Relaxed structures: AlSb/Al0.625Ga0.375Sb on InAs(001)

Each layer is strained to the substrate's lattice, and an alloy is one quasirandom cell.

A superlattice of the two layers (Al41Ga7Sb48), relaxed in r2SCAN:
96
Lattice="8.6069 0 0 0 8.6069 0 0 0 37.3263" pbc="T T T"
Al 0.001 0 0.788
Al 4.303 0 0.793
Al 0.001 4.303 0.792
Al 4.303 4.303 0.793
Sb 2.151 0 2.35
Sb 6.457 0 2.349
Sb 2.152 4.303 2.352
Sb 6.456 4.303 2.351
Al 2.152 2.151 3.908
Al 6.456 2.151 3.908
Al 2.152 6.455 3.908
Al 6.456 6.455 3.908
Sb 0 2.152 5.467
Sb 4.304 2.151 5.466
Sb 0 6.455 5.467
Sb 4.304 6.455 5.466
Al 0.001 0 7.025
Al 4.304 0 7.025
Al 0.001 4.303 7.025
Al 4.304 4.303 7.025
Sb 2.152 0 8.584
Sb 6.456 0 8.584
Sb 2.152 4.303 8.584
Sb 6.456 4.303 8.584
Al 2.152 2.152 10.142
Al 6.456 2.152 10.143
Al 2.152 6.455 10.142
Al 6.456 6.455 10.143
Sb 0.001 2.151 11.702
Sb 4.304 2.152 11.701
Sb 0.001 6.456 11.702
Sb 4.304 6.455 11.701
Al 0 0 13.261
Al 4.304 0 13.259
Al 0 4.303 13.259
Al 4.304 4.303 13.259
Sb 2.154 0 14.82
Sb 6.454 0 14.82
Sb 2.152 4.303 14.817
Sb 6.456 4.303 14.817
Al 2.153 2.154 16.378
Al 6.454 2.154 16.378
Al 2.153 6.453 16.378
Al 6.454 6.453 16.378
Sb 0 2.151 17.933
Sb 4.303 2.156 17.938
Sb 0 6.456 17.933
Sb 4.303 6.451 17.938
Al 0 0 19.492
Al 4.304 0 19.495
Ga 4.303 4.303 19.484
Al 8.606 4.303 19.488
Sb 2.161 4.303 21.038
Sb 6.445 4.303 21.036
Sb 2.152 0 21.052
Sb 6.456 0 21.051
Al 2.156 2.156 22.603
Al 6.45 2.157 22.601
Al 2.156 6.45 22.603
Al 6.45 6.45 22.601
Sb 4.306 2.152 24.164
Sb 8.604 2.16 24.152
Sb 8.604 6.446 24.152
Sb 4.306 6.455 24.164
Ga 4.308 0 25.704
Al 8.604 0 25.702
Ga 4.307 4.303 25.701
Ga 8.602 4.303 25.7
Sb 2.161 0 27.241
Sb 2.152 4.303 27.229
Sb 6.454 4.303 27.246
Sb 6.446 0 27.258
Al 2.155 2.156 28.787
Ga 6.447 2.157 28.792
Ga 6.448 6.45 28.792
Al 2.155 6.45 28.787
Sb 4.309 2.161 30.345
Sb 8.599 2.152 30.331
Sb 4.309 6.446 30.345
Sb 8.599 6.455 30.331
Al 4.31 0 31.894
Al 8.601 0 31.888
Ga 4.308 4.303 31.892
Al 8.6 4.303 31.885
Sb 2.151 0 33.442
Sb 2.157 4.303 33.434
Sb 6.449 4.303 33.444
Sb 6.456 0 33.453
Al 2.155 2.154 34.997
Al 6.452 2.154 35.003
Al 2.155 6.453 34.997
Al 6.452 6.453 35.003
Sb 0.002 2.155 36.557
Sb 4.302 2.152 36.562
Sb 0.002 6.452 36.557
Sb 4.302 6.455 36.562
